Relaxed surfaces of Pd7Au5 (C2/m)

Miller indices refer to the conventional cell with roughly a = 14.8 Å, b = 2.9 Å, c = 10.6 Å, beta = 117.9°. A slab's termination, or an adsorbate's site, needn't be the most stable one. Unless it was free, the lattice is the bulk crystal's, which may come from another functional.

A (001) slab (5 Au and 7 Pd atoms), relaxed in RPBE with the first 6 atoms held:
12
Lattice="2.8752 0 0 -1.4376 7.4487 0 0 0 21.4125" pbc="T T F"
Au 1.438 0.814 5.868
Pd 0 3.306 5.935
Pd 1.438 5.773 5.934
Pd 1.438 2.463 8.238
Au 0 4.945 8.254
Pd 1.438 7.427 8.27
Au 0 1.64 10.572
Pd 1.438 4.135 10.613
Pd 0 6.606 10.595
Pd 0 0.013 12.919
Au 0 5.007 13.002
Au 1.438 2.475 13.064

A (001) slab with H added as an adsorbate (15 Au, 1 H and 21 Pd atoms), relaxed in RPBE with the first 18 atoms held:
37
Lattice="-4.3128 7.4487 0 -4.3128 -7.4487 0 0 0 21.4125" pbc="T T F"
Au -7.188 2.47 5.841
Au -4.313 2.47 5.841
Au -1.438 2.47 5.841
Au -7.188 -2.45 5.905
Au -4.313 -2.45 5.905
Au -1.438 -2.45 5.905
Pd -4.313 -7.442 5.969
Pd -5.75 0.007 5.969
Pd -2.875 0.007 5.969
Au -4.313 -5.813 8.325
Pd -5.75 -3.312 8.306
Pd -2.875 -3.312 8.306
Pd -7.188 -0.837 8.294
Pd -4.313 -0.837 8.294
Pd -1.438 -0.837 8.294
Au -5.75 1.636 8.325
Au -2.875 1.636 8.325
Pd -4.313 4.137 8.306
Au -4.312 -2.494 10.648
Au -5.751 4.954 10.648
Au -2.875 4.952 10.636
Pd -5.75 -0.009 10.656
Pd -2.875 -0.006 10.658
Pd -7.188 2.469 10.666
Pd -4.311 2.468 10.666
Pd -1.439 2.468 10.666
Pd -4.313 7.44 10.656
Pd -4.328 -4.144 12.996
Pd -5.764 -1.66 12.966
Pd -2.875 -1.652 13.005
Au -7.188 0.82 13.045
Au -4.311 0.824 13.043
Au -1.44 0.824 13.043
Pd -5.735 3.305 12.996
Pd -2.875 3.315 12.962
Pd -4.299 5.789 12.966
H -2.875 -3.339 13.697

A (001) slab with H added as an adsorbate (15 Au, 1 H and 21 Pd atoms), relaxed in RPBE with the first 18 atoms held:
37
Lattice="-4.3128 7.4487 0 -4.3128 -7.4487 0 0 0 21.4125" pbc="T T F"
Au -7.188 2.47 5.841
Au -4.313 2.47 5.841
Au -1.438 2.47 5.841
Au -7.188 -2.45 5.905
Au -4.313 -2.45 5.905
Au -1.438 -2.45 5.905
Pd -4.313 -7.442 5.969
Pd -5.75 0.007 5.969
Pd -2.875 0.007 5.969
Au -4.313 -5.813 8.325
Pd -5.75 -3.312 8.306
Pd -2.875 -3.312 8.306
Pd -7.188 -0.837 8.294
Pd -4.313 -0.837 8.294
Pd -1.438 -0.837 8.294
Au -5.75 1.636 8.325
Au -2.875 1.636 8.325
Pd -4.313 4.137 8.306
Au -4.311 -2.494 10.644
Au -5.75 4.949 10.649
Au -2.877 4.955 10.644
Pd -5.75 -0.011 10.657
Pd -2.877 -0.011 10.659
Pd -7.186 2.464 10.668
Pd -4.314 2.464 10.668
Pd -1.438 2.469 10.661
Pd -4.311 7.438 10.659
Pd -4.319 -4.145 12.957
Pd -5.75 -1.672 12.971
Pd -2.886 -1.668 13.017
Au -7.187 0.82 13.046
Au -4.314 0.82 13.046
Au -1.438 0.829 13.041
Pd -5.75 3.298 13.024
Pd -2.869 3.304 12.957
Pd -4.302 5.78 13.017
H -5.75 4.947 13.724

A (001) slab with O2H added as an adsorbate (15 Au, 1 H, 2 O and 21 Pd atoms), relaxed in RPBE with the first 18 atoms held:
39
Lattice="-4.3128 7.4487 0 -4.3128 -7.4487 0 0 0 21.4125" pbc="T T F"
Au -7.188 2.47 5.841
Au -4.313 2.47 5.841
Au -1.438 2.47 5.841
Au -7.188 -2.45 5.905
Au -4.313 -2.45 5.905
Au -1.438 -2.45 5.905
Pd -4.313 -7.442 5.969
Pd -5.75 0.007 5.969
Pd -2.875 0.007 5.969
Au -4.313 -5.813 8.325
Pd -5.75 -3.312 8.306
Pd -2.875 -3.312 8.306
Pd -7.188 -0.837 8.294
Pd -4.313 -0.837 8.294
Pd -1.438 -0.837 8.294
Au -5.75 1.636 8.325
Au -2.875 1.636 8.325
Pd -4.313 4.137 8.306
Au -4.302 -2.495 10.639
Pd -5.748 -0.013 10.648
Pd -0.005 -0.004 10.645
Pd -7.19 2.474 10.646
Au -2.869 4.947 10.622
Au -5.749 4.959 10.621
Pd -2.886 -0.016 10.693
Pd -4.344 2.471 10.718
Pd -1.433 2.47 10.682
Pd -5.745 -1.656 12.94
Pd -4.25 5.815 12.928
Pd -4.389 -4.185 12.955
Pd -2.824 -1.615 12.976
Au -7.171 0.829 13.008
Pd -5.709 3.34 12.991
Pd -2.88 3.311 12.961
Au -4.309 0.826 13.066
Au -1.436 0.825 13.056
O -2.263 -3 14.596
O -3.548 -3.644 15.075
H -3.195 -4.467 15.473

A (001) slab with O2H added as an adsorbate (15 Au, 1 H, 2 O and 21 Pd atoms), relaxed in RPBE with the first 18 atoms held:
39
Lattice="-4.3128 7.4487 0 -4.3128 -7.4487 0 0 0 21.4125" pbc="T T F"
Au -7.188 2.47 5.841
Au -4.313 2.47 5.841
Au -1.438 2.47 5.841
Au -7.188 -2.45 5.905
Au -4.313 -2.45 5.905
Au -1.438 -2.45 5.905
Pd -4.313 -7.442 5.969
Pd -5.75 0.007 5.969
Pd -2.875 0.007 5.969
Au -4.313 -5.813 8.325
Pd -5.75 -3.312 8.306
Pd -2.875 -3.312 8.306
Pd -7.188 -0.837 8.294
Pd -4.313 -0.837 8.294
Pd -1.438 -0.837 8.294
Au -5.75 1.636 8.325
Au -2.875 1.636 8.325
Pd -4.313 4.137 8.306
Au -4.315 -2.495 10.627
Pd -8.618 -0.01 10.647
Pd -2.881 -0.011 10.647
Pd -1.436 2.472 10.638
Au -5.749 4.951 10.627
Au -2.871 4.955 10.625
Pd -2.885 -4.978 10.705
Pd -5.749 -0.009 10.688
Pd -4.296 2.472 10.709
Pd -2.858 -1.663 12.94
Pd -4.327 5.785 12.94
Pd -4.253 -4.168 12.97
Pd -5.75 -1.588 12.952
Au -1.436 0.801 13
Pd -5.749 3.307 12.968
Pd -2.927 3.282 12.969
Au -7.188 0.826 13.066
Au -4.31 0.824 13.065
O -5.776 -3.306 14.295
O -5.843 -3.211 15.821
H -5.656 -4.145 16.048

A (001) slab with O2H added as an adsorbate (15 Au, 1 H, 2 O and 21 Pd atoms), relaxed in RPBE with the first 18 atoms held:
39
Lattice="-4.3128 7.4487 0 -4.3128 -7.4487 0 0 0 21.4125" pbc="T T F"
Au -7.188 2.47 5.841
Au -4.313 2.47 5.841
Au -1.438 2.47 5.841
Au -7.188 -2.45 5.905
Au -4.313 -2.45 5.905
Au -1.438 -2.45 5.905
Pd -4.313 -7.442 5.969
Pd -5.75 0.007 5.969
Pd -2.875 0.007 5.969
Au -4.313 -5.813 8.325
Pd -5.75 -3.312 8.306
Pd -2.875 -3.312 8.306
Pd -7.188 -0.837 8.294
Pd -4.313 -0.837 8.294
Pd -1.438 -0.837 8.294
Au -5.75 1.636 8.325
Au -2.875 1.636 8.325
Pd -4.313 4.137 8.306
Au -4.317 -2.489 10.628
Au -1.449 -2.484 10.633
Pd -5.754 0 10.648
Pd -4.299 2.46 10.643
Au -2.883 4.95 10.625
Pd -5.726 -4.978 10.726
Pd -2.883 -4.973 10.653
Pd -2.867 -0.019 10.7
Pd -4.316 7.44 10.66
Pd -5.825 -1.616 12.925
Pd -5.726 3.297 12.897
Pd -4.372 -4.111 13.023
Pd -2.91 -1.632 13.011
Au -7.217 0.849 13.034
Au -4.335 0.849 13.047
Pd -2.906 3.319 12.962
Pd -4.334 5.791 12.96
Au -1.457 0.827 13.07
O -3.781 -2.858 14.592
H -2.279 -3.729 15.424
O -3.123 -3.378 15.786

A (001) slab with O2H added as an adsorbate (15 Au, 1 H, 2 O and 21 Pd atoms), relaxed in RPBE with the first 18 atoms held:
39
Lattice="-4.3128 7.4487 0 -4.3128 -7.4487 0 0 0 21.4125" pbc="T T F"
Pd -4.313 -4.143 5.935
Pd -5.75 -1.675 5.934
Pd -2.875 -1.675 5.934
Au -7.188 0.814 5.868
Au -4.313 0.814 5.868
Au -1.438 0.814 5.868
Pd -5.75 3.306 5.935
Pd -2.875 3.306 5.935
Pd -4.313 5.773 5.934
Pd -7.188 2.463 8.238
Pd -4.313 2.463 8.238
Pd -1.438 2.463 8.238
Au -4.313 -2.504 8.254
Pd -5.75 -0.022 8.27
Pd -2.875 -0.022 8.27
Au -5.75 4.945 8.254
Au -2.875 4.945 8.254
Pd -4.313 7.427 8.27
Au -4.31 -5.835 10.578
Pd -5.742 -3.33 10.597
Pd -2.877 -3.312 10.594
Pd -7.188 -0.852 10.608
Pd -1.427 -0.837 10.627
Au -5.757 1.614 10.581
Au -2.879 1.625 10.565
Pd -4.323 4.118 10.596
Pd -4.338 -0.834 10.658
Pd -2.873 -0.021 12.941
Au -2.874 4.929 12.947
Au -2.875 -4.945 13.002
Au -4.312 -2.475 13.004
Au -1.431 -2.459 13.002
Pd -8.599 -0.025 12.995
Au -4.306 2.445 13.042
Pd -5.766 -0.028 13.073
Au -1.435 2.431 13.057
O -6.143 0.149 15.064
O -7.562 0.038 15.336
H -7.64 -0.906 15.594
